Relaxed crystal structures

Cu2Sc2O5 (Pna21), relaxed in r2SCAN+U+rVV10:
{"group": "Pna2_1", "cell": {"a": 10.408, "b": 3.202, "c": 12}, "sites": [["Cu", "4a", 0.0089, 0.1555, 0], ["Cu", "4a", 0.2403, 0.3521, 0.1085], ["Sc", "4a", 0.0396, 0.2872, 0.72], ["Sc", "4a", 0.2106, 0.2865, 0.3891], ["O", "4a", 0.0688, 0.2114, 0.1544], ["O", "4a", 0.08, 0.7764, 0.3569], ["O", "4a", 0.1248, 0.2235, 0.5543], ["O", "4a", 0.1702, 0.7897, 0.7515], ["O", "4a", 0.1805, 0.294, 0.9537]]}

CuMoO4 (Imma), relaxed in r2SCAN+U+rVV10:
{"group": "Imma", "cell": {"a": 5.756, "b": 5.842, "c": 9.141}, "sites": [["Cu", "4a", 0, 0, 0], ["Mo", "4e", 0, 0.25, 0.3769], ["O", "8h", 0, 0.0152, 0.2654], ["O", "8i", 0.2299, 0.25, 0.0125]]}

CuCrO4 (C2/c), relaxed in r2SCAN+U+rVV10:
{"group": "C2/c", "cell": {"a": 5.553, "b": 8.008, "c": 6.398, "beta": 95.48}, "sites": [["Cu", "4a", 0, 0, 0], ["Cr", "4e", 0, 0.3562, 0.25], ["O", "8f", 0.0037, 0.2406, 0.0424], ["O", "8f", 0.2527, 0.9758, 0.229]]}
